Relaxed point defects in Te2SeSCd4 (I-4)

Each is one defect in a periodic cell, named by the atoms that it adds and removes. Nearby atoms may have rearranged, and its site needn't be the most stable one. Unless it was free, the lattice is the bulk crystal's, which may come from another functional.

Cd in place of one S atom (Cd25S5Se6Te12, charge +3, atomic moments summing to 0.5 μB), relaxed in r2SCAN:
48
Lattice="3.1415 -9.4246 -6.2601 3.1415 9.4246 -6.2601 9.4246 -3.1415 6.2601" pbc="T T T"
Te 6.252 3.17 -9.376
Te 6.323 -3.197 -9.306
Cd 8.023 -1.422 -7.961
Cd 4.68 1.346 -8.013
Cd 4.596 -4.896 -7.829
Te 3.162 -9.379 -6.262
Se 6.224 -0.104 -6.314
Se 6.211 -6.201 -6.175
Te 9.36 -3.083 -6.159
Se 12.548 -0.01 -6.244
Cd 4.601 5.001 -5.047
Cd 8.015 1.31 -4.948
Cd 4.914 -1.809 -4.662
Cd 4.849 -7.864 -4.604
Cd 7.712 -4.718 -4.572
Cd 14.091 -4.657 -4.588
Cd 11.196 -1.581 -4.613
Cd 5.079 1.905 -4.532
S 12.564 -3.182 -3.171
Te 3.163 0.028 -3.233
S 6.305 -9.354 -3.125
Te 9.45 -6.27 -3.07
S 6.301 -3.18 -3.093
Te 9.436 -0.032 -3.025
Cd 10.974 1.912 -1.736
Cd 11.032 -10.775 -1.587
Cd 7.844 -8.017 -1.575
Cd 4.737 -4.554 -1.625
Cd 11.058 -4.499 -1.596
Cd 7.778 -1.815 -1.565
Cd 1.471 -1.734 -1.571
Cd 4.383 1.415 -1.148
Cd 8.272 4.989 -1.096
Se 3.217 -3.034 -0.061
Te 12.465 -0.071 -0.116
Te 12.524 -6.276 -0.005
Te 6.31 -6.221 -0.014
Se 9.426 -3.154 0.005
Te 6.352 -0.016 0.048
Se 9.547 3.103 0.115
Cd 10.806 -7.827 1.57
Cd 8.069 -4.758 1.614
Cd 10.657 -1.487 1.61
Cd 4.539 -1.467 1.661
Cd 8.008 1.582 1.667
S 9.477 -6.256 3.108
Te 6.326 -3.106 3.093
S 9.399 0.036 3.151

Cd in place of one S atom (Cd25S5Se6Te12, charge -1, atomic moments summing to 0.5 μB), relaxed in r2SCAN:
48
Lattice="3.1415 -9.4246 -6.2601 3.1415 9.4246 -6.2601 9.4246 -3.1415 6.2601" pbc="T T T"
Te 6.293 -0.031 -12.447
Te 6.587 -3.476 -9.558
S 9.427 -0.067 -9.35
Te 6.212 3.191 -9.299
Cd 4.779 -4.857 -7.892
Cd 7.902 -1.593 -7.941
Cd 4.541 1.327 -7.923
Se 6.246 -0.1 -6.479
Te 3.188 -3.11 -6.296
Se 12.584 -0.005 -6.211
Te 9.448 -3.071 -6.115
Se 6.123 -6.242 -6.024
Cd 7.267 2.035 -5.224
Cd 5.227 4.166 -5.22
Cd 4.882 -1.517 -4.674
Cd 7.689 -4.649 -4.603
Cd 4.798 -7.935 -4.483
Cd 14.149 -4.781 -4.476
Cd 11.079 -1.45 -4.529
Te 9.113 0.307 -3.375
S 12.516 -3.192 -3.223
S 6.318 -3.02 -3.171
Te 9.466 -6.308 -3.138
Te 3.176 0.075 -3.078
Te 9.433 6.201 -2.98
Cd 6.275 3.121 -2.846
Cd 10.883 1.814 -1.797
Cd 4.825 -4.423 -1.673
Cd 1.501 -1.698 -1.671
Cd 7.854 -1.574 -1.682
Cd 7.87 -8.098 -1.636
Cd 11.026 -4.515 -1.595
Cd 11.057 -10.846 -1.55
Cd 4.666 1.738 -1.196
Cd 7.918 4.471 -1.216
Te 6.396 -6.212 -0.164
Te 12.355 -0.023 -0.229
Se 3.153 -3.089 -0.101
Se 9.415 -3.057 -0.055
Te 6.284 -0.136 0.174
Se 9.609 3.046 0.209
Cd 10.846 -7.758 1.578
Cd 8.012 -4.66 1.562
Cd 10.833 -1.513 1.621
Cd 4.518 -1.684 1.717
Cd 8.078 1.448 1.656
S 9.401 -6.228 3.06
S 9.472 -0.031 3.219

Cd in place of one S atom (Cd25S5Se6Te12, charge -3, atomic moments summing to 0.5 μB), relaxed in r2SCAN:
48
Lattice="3.1415 -9.4246 -6.2601 3.1415 9.4246 -6.2601 9.4246 -3.1415 6.2601" pbc="T T T"
Te 6.18 -3.265 -9.629
S 9.419 -0.096 -9.406
Te 6.196 3.133 -9.342
Cd 7.824 -1.638 -8.058
Cd 4.712 -4.864 -7.841
Cd 4.524 1.413 -7.785
Se 6.226 -0.224 -6.546
Te 15.651 -3.171 -6.253
Te 9.409 -3.128 -6.265
Te 3.133 -3.12 -6.219
Te 3.256 3.295 -6.161
Se 6.127 -6.239 -6.027
Cd 7.729 1.397 -4.958
Cd 13.803 -4.73 -4.732
Cd 11.188 -1.63 -4.688
Cd 4.782 -7.983 -4.558
Cd 7.665 -4.572 -4.621
Cd 4.85 -1.477 -4.625
Cd 5.618 5.011 -4.385
Cd 5.619 2.344 -3.69
Te 9.463 -6.296 -3.191
Te 9.503 0 -3.165
S 12.509 3.135 -3.171
S 12.521 -3.161 -3.13
S 6.263 -3.055 -3.12
Te 3.268 0.226 -3.007
Te 9.294 6.036 -2.918
Cd 6.947 4.175 -1.895
Cd 1.479 -1.605 -1.809
Cd 11.005 -10.912 -1.721
Cd 7.837 -8.076 -1.695
Cd 4.756 -4.525 -1.634
Cd 11.003 -4.539 -1.579
Cd 7.847 -1.681 -1.621
Cd 11.023 1.776 -1.506
Cd 5.144 2.137 -0.993
Se 3.199 -2.926 -0.233
Se 9.444 -9.456 -0.06
Te 6.355 -6.285 -0.107
Se 9.245 3.208 -0.144
Se 9.433 -3.107 0.028
Te 6.359 -0.147 0.21
Cd 10.771 -7.818 1.586
Cd 7.967 -4.684 1.635
Cd 10.92 -1.467 1.569
Cd 8.191 1.524 1.57
Cd 4.604 -1.708 1.706
S 9.469 -0.018 3.168

Cd in place of one Se atom (Cd25S6Se5Te12, charge +4), relaxed in r2SCAN:
48
Lattice="3.1415 -9.4246 -6.2601 3.1415 9.4246 -6.2601 9.4246 -3.1415 6.2601" pbc="T T T"
Te 6.176 -3.161 -9.436
Cd 4.313 1.732 -8.453
Cd 8.248 -1.755 -8.326
Cd 4.684 -4.954 -7.821
Se 6.267 -6.28 -6.214
Te 9.287 -3.155 -6.227
Cd 11.166 -1.622 -4.859
Cd 13.988 -4.618 -4.775
Cd 4.881 4.919 -4.762
Cd 4.916 -8.002 -4.729
Cd 7.642 -4.754 -4.58
Cd 4.623 1.748 -4.473
Cd 4.495 -2.077 -4.222
Cd 8.163 1.973 -4.198
S 12.471 -3.196 -3.294
S 6.377 -9.416 -3.213
Te 3.241 -6.283 -3.227
Te 9.455 -6.297 -3.132
Te 9.502 -0.145 -3.101
S 6.226 3.203 -3.133
S 6.31 -3.236 -3.029
Te 3.129 0.021 -2.957
Cd 10.928 1.874 -1.773
Cd 11.037 -10.853 -1.725
Cd 11.019 -4.508 -1.658
Cd 7.918 -8.109 -1.644
Cd 7.811 -1.812 -1.559
Cd 4.777 -4.652 -1.528
Cd 1.302 -1.988 -1.474
Cd 7.925 4.703 -1.412
Cd 4.888 1.796 -1.272
Se 9.502 -9.482 -0.068
Te 6.345 -6.391 -0.055
Te 12.591 -6.234 -0.098
Se 3.226 -3.09 -0.08
Te 12.533 -0.027 -0.072
Se 9.445 -3.201 -0.014
Te 6.431 -0.023 0.035
Se 9.457 3.102 -0.012
Cd 10.889 -7.842 1.462
Cd 8.055 -4.808 1.544
Cd 4.635 -1.505 1.548
Cd 10.657 -1.584 1.606
Cd 8.087 1.547 1.66
S 9.462 -6.37 3.026
Te 6.29 -3.214 3.061
S 9.469 0.004 3.136
Te 9.438 -3.131 6.165

Cd in place of one Se atom (Cd25S6Se5Te12, charge -2), relaxed in r2SCAN:
48
Lattice="3.1415 -9.4246 -6.2601 3.1415 9.4246 -6.2601 9.4246 -3.1415 6.2601" pbc="T T T"
Te 6.251 -3.259 -9.591
Cd 7.382 -0.938 -8.338
Cd 5.085 0.942 -8.325
Cd 4.618 -4.799 -7.864
Te 9.109 -2.813 -6.456
Te 3.455 2.791 -6.402
Se 6.302 -6.168 -6.295
Te 3.146 -3.061 -6.221
Te 15.634 -3.095 -6.21
Se 6.282 6.212 -6.211
Te 9.47 3.032 -6.097
Cd 6.269 0.004 -5.981
Cd 13.853 -4.756 -4.751
Cd 11.046 -1.591 -4.807
Cd 4.903 -7.767 -4.733
Cd 7.714 -4.519 -4.708
Cd 4.92 4.468 -4.7
Cd 4.968 -1.655 -4.397
Cd 7.657 1.581 -4.379
S 6.303 -9.351 -3.275
S 12.459 -3.162 -3.33
Te 3.137 -6.159 -3.222
Te 9.416 -6.21 -3.166
Te 9.434 6.279 -3.1
Te 9.532 -0.062 -2.974
Te 3.048 -0.03 -2.969
S 12.564 3.101 -3.031
S 6.315 -3.296 -2.924
S 6.293 3.225 -2.935
Cd 11.065 -10.763 -1.653
Cd 7.767 -7.987 -1.651
Cd 11.081 -4.48 -1.609
Cd 4.734 1.746 -1.561
Cd 1.463 -1.784 -1.465
Cd 7.856 -1.816 -1.527
Cd 11.22 1.575 -1.456
Cd 4.792 -4.693 -1.443
Cd 7.702 4.738 -1.445
Se 9.397 -9.405 -0.076
Se 9.383 3.078 -0.12
Te 6.299 -0.015 0.01
Se 9.492 -3.158 0.081
Cd 10.748 -7.718 1.502
Cd 8.074 -4.799 1.64
Cd 4.545 -1.56 1.589
Cd 10.954 -1.502 1.58
Cd 8.027 1.562 1.608
S 9.472 0.026 3.077

Cd in place of one Se atom (Cd25S6Se5Te12, charge +3, atomic moments summing to 0.5 μB), relaxed in r2SCAN:
48
Lattice="3.1415 -9.4246 -6.2601 3.1415 9.4246 -6.2601 9.4246 -3.1415 6.2601" pbc="T T T"
Te 6.182 -3.135 -9.428
Cd 4.34 1.713 -8.351
Cd 8.254 -1.744 -8.292
Cd 4.675 -4.927 -7.824
Te 9.444 3.058 -6.282
Se 6.258 -6.264 -6.21
Te 9.339 -3.157 -6.221
Te 3.155 3.086 -6.22
Cd 5.067 1.23 -4.923
Cd 13.971 -4.611 -4.77
Cd 11.17 -1.592 -4.807
Cd 4.907 -7.985 -4.718
Cd 4.888 4.807 -4.674
Cd 7.637 -4.713 -4.591
Cd 7.946 1.77 -4.378
Cd 4.605 -1.931 -4.298
S 12.483 -3.179 -3.251
S 6.377 -9.408 -3.207
Te 3.226 -6.278 -3.2
Te 9.413 6.239 -3.161
Te 9.441 -6.278 -3.127
Te 9.49 -0.112 -3.078
S 6.221 3.205 -3.106
S 6.298 -3.202 -3.023
Te 3.114 0.089 -3.01
Cd 11.026 -10.828 -1.693
Cd 11.005 1.804 -1.674
Cd 7.883 -8.065 -1.622
Cd 11 -4.502 -1.628
Cd 4.752 -4.605 -1.518
Cd 1.416 -1.89 -1.543
Cd 7.809 -1.783 -1.532
Cd 7.842 4.588 -1.518
Cd 4.816 1.831 -1.416
Te 12.593 -6.216 -0.063
Se 9.486 -9.439 -0.044
Se 9.418 -3.193 0.023
Se 3.174 -3.118 -0.022
Te 6.363 0.031 -0.001
Se 9.454 3.116 -0.017
Cd 10.875 -7.811 1.512
Cd 4.634 -1.511 1.533
Cd 8.02 -4.807 1.599
Cd 10.677 -1.554 1.618
Cd 8.061 1.558 1.63
S 9.456 -6.35 3.075
S 9.438 0.03 3.138
Te 9.439 -3.125 6.171

Cd in place of one Se atom (Cd25S6Se5Te12, charge -1, atomic moments summing to 0.5 μB), relaxed in r2SCAN:
48
Lattice="3.1415 -9.4246 -6.2601 3.1415 9.4246 -6.2601 9.4246 -3.1415 6.2601" pbc="T T T"
Te 6.243 -3.268 -9.602
Cd 7.372 -0.96 -8.36
Cd 5.075 0.945 -8.342
Cd 4.63 -4.806 -7.863
Te 9.109 -2.804 -6.462
Te 3.443 2.783 -6.409
Se 6.311 -6.17 -6.294
Te 15.644 -3.103 -6.216
Te 3.182 -3.037 -6.216
Se 6.278 6.226 -6.218
Te 9.416 3.024 -6.107
Cd 6.272 0.016 -5.98
Cd 13.854 -4.757 -4.759
Cd 11.061 -1.593 -4.826
Cd 4.915 -7.779 -4.745
Cd 7.727 -4.527 -4.713
Cd 4.914 4.475 -4.72
Cd 4.936 -1.645 -4.332
Cd 7.677 1.566 -4.299
S 6.296 -9.35 -3.258
S 12.456 -3.168 -3.33
Te 3.15 -6.173 -3.231
Te 9.422 -6.217 -3.16
S 12.563 3.104 -3.056
Te 9.424 6.288 -3.1
Te 9.554 -0.086 -2.966
Te 3.05 -0.004 -2.966
S 6.326 -3.28 -2.938
S 6.287 3.234 -2.95
Cd 11.07 -10.772 -1.651
Cd 7.767 -7.983 -1.644
Cd 11.076 -4.488 -1.608
Cd 4.749 1.755 -1.554
Cd 4.775 -4.671 -1.463
Cd 1.461 -1.784 -1.481
Cd 7.857 -1.815 -1.512
Cd 11.226 1.586 -1.46
Cd 7.704 4.74 -1.448
Se 9.42 -9.384 -0.072
Se 9.381 3.076 -0.123
Te 6.298 -0.015 0.012
Se 9.475 -3.184 0.09
Cd 10.78 -7.722 1.519
Cd 8.032 -4.804 1.649
Cd 4.539 -1.551 1.591
Cd 10.937 -1.5 1.572
Cd 8.03 1.551 1.605
S 9.474 0.024 3.085

Cd in place of one Te atom (Cd25S6Se6Te11, charge +2), relaxed in r2SCAN:
48
Lattice="3.1415 -9.4246 -6.2601 3.1415 9.4246 -6.2601 9.4246 -3.1415 6.2601" pbc="T T T"
Te 6.27 -3.173 -9.376
S 9.43 -0.033 -9.343
Cd 5.546 3.836 -8.592
Cd 4.648 -4.934 -7.884
Cd 7.875 -1.445 -7.863
Cd 4.358 1.068 -7.604
Se 6.305 0.01 -6.266
Te 9.375 3.114 -6.298
Se 6.226 6.327 -6.266
Se 6.297 -6.245 -6.248
Te 3.187 -3.166 -6.24
Te 9.412 -3.134 -6.246
Te 15.65 -3.095 -6.206
Se 12.572 -0.007 -6.229
Cd 5.241 -8.217 -4.961
Cd 11.141 -1.611 -4.654
Cd 7.715 -4.665 -4.624
Cd 13.954 -4.715 -4.626
Cd 4.887 -1.586 -4.64
Cd 7.638 1.647 -4.627
Cd 4.916 4.679 -4.605
S 6.322 -3.092 -3.154
Te 9.42 0.028 -3.157
Te 9.426 -6.327 -3.142
S 12.503 -3.194 -3.147
Te 3.145 0.038 -3.139
S 6.288 3.164 -3.105
Te 9.436 6.271 -3.074
Cd 11.053 -10.766 -1.617
Cd 7.834 -8.038 -1.607
Cd 10.996 -4.613 -1.588
Cd 7.849 -1.697 -1.597
Cd 1.479 -1.65 -1.627
Cd 4.772 1.772 -1.6
Cd 10.972 1.79 -1.631
Cd 7.8 4.537 -1.555
Cd 4.984 -4.263 -1.414
Se 9.426 -3.152 -0.021
Te 6.248 -0.016 -0.003
Te 12.571 0.057 -0.016
Se 9.42 3.142 0.018
Cd 10.654 -7.62 1.458
Cd 7.965 -4.713 1.561
Cd 10.784 -1.546 1.594
Cd 8.024 1.502 1.566
Cd 4.583 -1.558 1.659
S 9.374 -6.216 3.138
S 9.423 0 3.101

Cd in place of one Te atom (Cd25S6Se6Te11, charge +4), relaxed in r2SCAN:
48
Lattice="3.1415 -9.4246 -6.2601 3.1415 9.4246 -6.2601 9.4246 -3.1415 6.2601" pbc="T T T"
Te 6.289 -3.21 -9.387
S 9.426 -0.078 -9.363
Cd 4.674 -4.981 -7.909
Cd 7.909 -1.51 -7.868
Cd 4.512 4.98 -7.698
Cd 4.359 0.892 -7.57
Te 3.224 -3.198 -6.26
Te 9.445 -3.178 -6.267
Se 6.357 -0.055 -6.28
Se 12.544 -0.049 -6.271
Te 3.186 3.071 -6.258
Te 9.403 3.051 -6.288
Se 6.304 -6.251 -6.25
Te 15.646 -3.074 -6.185
Cd 5.281 -8.233 -4.978
Cd 4.949 -1.658 -4.674
Cd 11.186 -1.692 -4.689
Cd 13.996 -4.773 -4.648
Cd 7.761 -4.701 -4.647
Cd 7.628 1.602 -4.648
Cd 4.98 4.649 -4.478
Te 9.44 -0.045 -3.258
Te 3.259 0.119 -3.271
Te 9.426 -6.374 -3.158
S 12.555 -3.24 -3.195
S 6.368 -3.129 -3.182
S 6.354 3.108 -3.088
Te 9.495 6.216 -3.04
Cd 7.827 -8.081 -1.654
Cd 11.071 -4.686 -1.68
Cd 7.894 -1.722 -1.658
Cd 1.563 -1.333 -1.687
Cd 11.076 -10.75 -1.614
Cd 10.779 1.686 -1.633
Cd 4.785 1.799 -1.566
Cd 7.818 4.499 -1.543
Cd 5.202 -4.201 -1.302
Se 9.481 -3.206 -0.108
Se 3.143 -3.104 -0.074
Te 6.268 -0.068 -0.071
Se 9.422 3.111 0.033
Cd 10.435 -7.433 1.158
Cd 7.913 -4.638 1.438
Cd 7.989 1.471 1.535
Cd 10.599 -1.69 1.69
Cd 4.766 -1.452 1.796
S 9.411 0.001 3.079
S 9.435 -6.253 3.172

Cd in place of one Te atom (Cd25S6Se6Te11, charge -2), relaxed in r2SCAN:
48
Lattice="3.1415 -9.4246 -6.2601 3.1415 9.4246 -6.2601 9.4246 -3.1415 6.2601" pbc="T T T"
Te 6.25 -3.199 -9.404
S 9.599 -0.224 -9.244
Cd 4.651 1.342 -8.387
Cd 4.659 -4.914 -7.78
Cd 7.833 -1.425 -7.833
Se 6.198 0.085 -6.394
Te 3.199 3.046 -6.371
Te 9.414 -3.191 -6.287
Se 6.248 -6.39 -6.219
Te 3.231 -9.314 -6.097
Cd 4.913 -1.579 -4.782
Cd 7.678 1.652 -4.797
Cd 7.653 -4.731 -4.702
Cd 13.971 -4.682 -4.74
Cd 11.202 -1.619 -4.74
Cd 4.871 4.654 -4.744
Cd 5.018 -7.893 -4.12
S 6.481 -2.951 -3.266
S 12.374 -3.342 -3.232
Te 9.475 0.082 -3.231
S 6.285 3.133 -3.184
Te 9.347 -6.359 -3.1
Cd 3.18 -6.278 -3.148
Te 3.161 -0.026 -3.14
S 12.391 3.385 -2.99
Cd 4.697 -4.363 -2.11
Cd 7.814 4.519 -1.654
Cd 7.932 -1.653 -1.625
Cd 11.059 1.746 -1.556
Cd 4.738 1.782 -1.624
Cd 11.073 -10.787 -1.483
Cd 11.007 -4.678 -1.538
Cd 1.504 -1.661 -1.485
Cd 7.802 -8.096 -1.444
Te 6.178 -6.152 -0.156
Se 3.181 -3.18 -0.058
Se 9.449 -3.129 0.001
Te 6.282 -0.004 -0.022
Se 9.372 3.097 0.004
Se 9.53 -9.331 0.138
Te 12.496 -6.384 0.116
Cd 7.919 -4.733 1.514
Cd 4.565 -1.626 1.555
Cd 10.873 -1.494 1.594
Cd 7.997 1.496 1.652
Cd 10.761 -7.759 2.182
S 9.433 -0.017 3.149
Te 6.333 -3.105 3.191

Cd in place of one Te atom (Cd25S6Se6Te11, charge -4), relaxed in r2SCAN:
48
Lattice="3.1415 -9.4246 -6.2601 3.1415 9.4246 -6.2601 9.4246 -3.1415 6.2601" pbc="T T T"
S 9.301 0.01 -9.473
Te 6.299 -3.183 -9.328
Cd 4.752 -5.021 -7.869
Cd 7.983 -1.438 -7.87
Cd 4.668 1.486 -7.834
Se 12.417 -0.065 -6.358
Se 6.302 -0.021 -6.292
Te 9.39 3.129 -6.275
Se 6.092 -6.558 -6.17
Te 9.411 -3.205 -6.201
Cd 4.187 -8.532 -4.953
Cd 7.55 -4.831 -4.782
Cd 4.86 -1.636 -4.722
Cd 11.162 -1.622 -4.616
Cd 7.652 1.6 -4.647
Cd 4.936 4.716 -4.63
Cd 14.392 -4.075 -4.446
Te 3.165 -6.351 -3.225
Te 9.388 -6.321 -3.174
S 6.272 -3.186 -3.2
Te 3.142 -0.067 -3.161
Te 9.397 0.009 -3.065
S 6.279 3.13 -3.102
S 12.454 -3.079 -2.949
Cd 7.693 -8.087 -1.683
Cd 4.727 -4.594 -1.687
Cd 10.96 -4.595 -1.56
Cd 7.727 -1.776 -1.602
Cd 4.672 1.761 -1.601
Cd 11.025 1.884 -1.572
Cd 7.878 4.566 -1.649
Cd 1.463 -1.923 -1.511
Cd 11.629 -10.39 -1.279
Cd 12.109 5.928 -0.696
Te 12.548 -6.383 -0.042
Se 3.271 -3.213 0.02
Se 9.338 -3.175 0.023
Te 6.239 0.011 -0.004
Te 12.55 0.063 0.028
Se 9.588 3.417 0.029
Cd 8.083 1.725 1.352
Cd 10.737 -7.99 1.496
Cd 10.808 -1.561 1.596
Cd 7.933 -4.765 1.695
Cd 4.555 -1.561 1.722
S 9.4 -6.444 2.946
S 9.49 0.22 2.858
Te 6.401 -3.028 3.271

Cd in place of one Te atom (Cd25S6Se6Te11, charge +1, atomic moments summing to 0.4 μB), relaxed in r2SCAN:
48
Lattice="3.1415 -9.4246 -6.2601 3.1415 9.4246 -6.2601 9.4246 -3.1415 6.2601" pbc="T T T"
Te 6.255 -3.165 -9.365
S 9.414 -0.039 -9.314
Cd 6.183 3.249 -9.216
Cd 4.496 1.342 -7.962
Cd 4.636 -4.91 -7.85
Cd 7.803 -1.396 -7.817
Te 9.388 -3.124 -6.268
Se 6.209 0.09 -6.312
Te 3.149 3.164 -6.269
Se 6.294 -6.236 -6.216
Te 15.647 -3.087 -6.162
Se 12.532 -0.029 -6.203
Te 3.167 -3.194 -6.145
Cd 5.191 -8.15 -4.865
Cd 7.64 1.654 -4.68
Cd 13.913 -4.709 -4.603
Cd 7.713 -4.629 -4.598
Cd 11.1 -1.649 -4.609
Cd 4.904 -1.522 -4.632
Cd 4.894 4.683 -4.645
S 6.364 -3.015 -3.151
Te 9.399 -6.324 -3.097
S 12.429 -3.253 -3.12
Te 3.124 0.032 -3.089
Te 9.41 0.059 -3.147
S 6.272 3.161 -3.117
S 12.53 3.21 -3.051
Te 9.431 6.297 -3.051
Cd 4.818 -4.39 -1.689
Cd 11.05 -10.76 -1.583
Cd 7.859 -1.677 -1.559
Cd 4.772 1.773 -1.587
Cd 11 1.757 -1.566
Cd 7.782 4.536 -1.573
Cd 7.775 -8.022 -1.546
Cd 10.982 -4.629 -1.506
Cd 1.52 -1.69 -1.524
Te 6.231 -6.227 -0.02
Se 3.144 -3.13 0.014
Se 9.423 -3.135 0.036
Te 6.251 0.007 0.037
Se 9.397 3.149 0.021
Cd 10.542 -7.61 1.488
Cd 7.978 -4.713 1.619
Cd 4.554 -1.564 1.649
Cd 10.828 -1.509 1.605
Cd 8.017 1.527 1.611
S 9.419 0.008 3.134

Cd in place of one Te atom (Cd25S6Se6Te11, charge +3, atomic moments summing to 0.5 μB), relaxed in r2SCAN:
48
Lattice="3.1415 -9.4246 -6.2601 3.1415 9.4246 -6.2601 9.4246 -3.1415 6.2601" pbc="T T T"
Te 6.279 -3.186 -9.374
S 9.445 -0.07 -9.355
Cd 5.022 4.545 -8.21
Cd 4.659 -4.957 -7.895
Cd 7.903 -1.476 -7.862
Cd 4.362 0.942 -7.58
Se 6.305 -6.254 -6.256
Te 3.199 -3.18 -6.253
Se 6.338 -0.032 -6.258
Te 9.383 3.094 -6.291
Te 3.221 3.172 -6.332
Te 9.431 -3.156 -6.246
Te 15.624 -3.039 -6.164
Se 12.563 -0.027 -6.245
Cd 5.277 -8.226 -4.96
Cd 4.913 -1.629 -4.652
Cd 11.168 -1.65 -4.663
Cd 13.974 -4.752 -4.635
Cd 7.734 -4.69 -4.636
Cd 7.645 1.621 -4.629
Cd 4.932 4.669 -4.544
Te 9.423 -6.366 -3.157
S 12.519 -3.232 -3.163
S 6.334 -3.125 -3.164
Te 9.434 -0.01 -3.188
Te 3.193 0.065 -3.19
S 6.319 3.144 -3.105
S 12.548 3.19 -3.065
Te 9.47 6.24 -3.067
Cd 11.063 -10.743 -1.64
Cd 7.827 -8.054 -1.616
Cd 11.008 -4.658 -1.634
Cd 7.861 -1.725 -1.629
Cd 1.465 -1.472 -1.624
Cd 4.785 1.785 -1.593
Cd 10.889 1.754 -1.625
Cd 7.806 4.523 -1.549
Cd 5.051 -4.243 -1.368
Se 9.452 -3.179 -0.061
Se 3.058 -3.104 -0.05
Te 6.256 -0.047 -0.044
Se 9.414 3.126 0.027
Cd 10.594 -7.573 1.354
Cd 7.973 -4.705 1.524
Cd 8.008 1.476 1.547
Cd 10.738 -1.609 1.607
Cd 4.66 -1.539 1.691
S 9.442 -0.004 3.066

Cd in place of one Te atom (Cd25S6Se6Te11, charge -1, atomic moments summing to 0.5 μB), relaxed in r2SCAN:
48
Lattice="3.1415 -9.4246 -6.2601 3.1415 9.4246 -6.2601 9.4246 -3.1415 6.2601" pbc="T T T"
Te 6.225 -3.163 -9.365
S 9.544 -0.137 -9.338
Cd 4.343 1.854 -8.445
Cd 7.764 -1.288 -7.875
Cd 4.617 -4.872 -7.748
Se 6.082 0.252 -6.535
Te 9.33 -3.121 -6.354
Se 6.37 -6.318 -6.315
Te 3.212 -9.388 -6.168
Se 12.558 -0.05 -6.224
Te 3.028 -3.408 -5.941
Cd 4.898 -1.537 -4.891
Cd 7.63 1.603 -4.829
Cd 7.686 -4.673 -4.671
Cd 13.951 -4.647 -4.661
Cd 11.113 -1.724 -4.712
Cd 4.868 4.696 -4.678
Cd 5.121 -7.926 -4.553
Cd 13.636 1.094 -4.022
S 6.423 -2.93 -3.273
Cd 3.516 -6.248 -3.168
Te 3.178 -0.032 -3.151
Te 9.462 0.083 -3.226
S 6.31 3.141 -3.208
Te 9.405 -6.302 -3.091
S 12.425 -3.27 -3.118
S 12.533 3.18 -3.016
Cd 4.886 -4.361 -1.805
Cd 4.819 1.737 -1.673
Cd 7.773 4.56 -1.653
Cd 7.947 -1.691 -1.636
Cd 11.083 -10.826 -1.536
Cd 7.807 -8.063 -1.542
Cd 1.559 -1.732 -1.538
Cd 10.955 1.821 -1.519
Cd 11.111 -4.746 -1.426
Te 6.284 -6.212 -0.055
Se 3.198 -3.172 -0.008
Se 9.474 -3.165 0.003
Te 6.32 -0.024 -0.023
Te 12.493 0.026 0.025
Se 9.324 3.19 0.042
Cd 8.072 -4.802 1.588
Cd 4.615 -1.608 1.594
Cd 8 1.504 1.645
Cd 10.814 -1.541 1.653
Te 6.371 -3.168 3.16
S 9.425 0.004 3.169

Cd in place of one Te atom (Cd25S6Se6Te11, charge -3, atomic moments summing to 0.5 μB), relaxed in r2SCAN:
48
Lattice="3.1415 -9.4246 -6.2601 3.1415 9.4246 -6.2601 9.4246 -3.1415 6.2601" pbc="T T T"
Te 6.35 -3.205 -9.311
Cd 8.002 -1.404 -7.884
Cd 4.774 -4.995 -7.848
Cd 4.659 1.47 -7.824
Se 12.437 -0.071 -6.397
Se 6.304 -0.025 -6.291
Te 9.388 3.126 -6.297
Se 6.125 -6.528 -6.164
Te 9.417 -3.201 -6.219
Te 3.127 3.191 -6.221
Cd 3.903 -8.359 -5.062
Cd 7.58 -4.815 -4.764
Cd 4.874 -1.645 -4.716
Cd 7.671 1.588 -4.656
Cd 11.204 -1.651 -4.646
Cd 4.961 4.69 -4.645
Cd 14.457 -4.161 -4.423
S 6.106 -9.375 -3.27
S 12.505 2.981 -3.32
Te 3.112 -6.281 -3.169
Te 9.395 -6.32 -3.159
S 6.285 -3.18 -3.188
Te 3.156 -0.063 -3.149
Te 9.424 -0.021 -3.099
S 6.299 3.114 -3.102
S 12.494 -3.109 -2.98
Cd 7.672 -8.1 -1.729
Cd 4.73 -4.547 -1.656
Cd 10.975 -4.583 -1.566
Cd 1.455 -1.908 -1.612
Cd 7.754 -1.767 -1.603
Cd 4.696 1.756 -1.572
Cd 11.011 1.838 -1.575
Cd 7.886 4.545 -1.635
Cd 11.746 -10.359 -1.137
Cd 11.964 5.805 -0.789
Te 12.549 -6.37 -0.034
Se 9.355 -3.173 0.026
Se 3.229 -3.148 0.018
Te 6.264 -0.004 0.014
Se 9.574 3.361 0.047
Cd 8.091 1.68 1.418
Cd 10.711 -7.967 1.481
Cd 10.812 -1.562 1.611
Cd 7.913 -4.753 1.67
Cd 4.542 -1.53 1.75
S 9.503 0.18 2.927
Te 6.412 -3.025 3.298
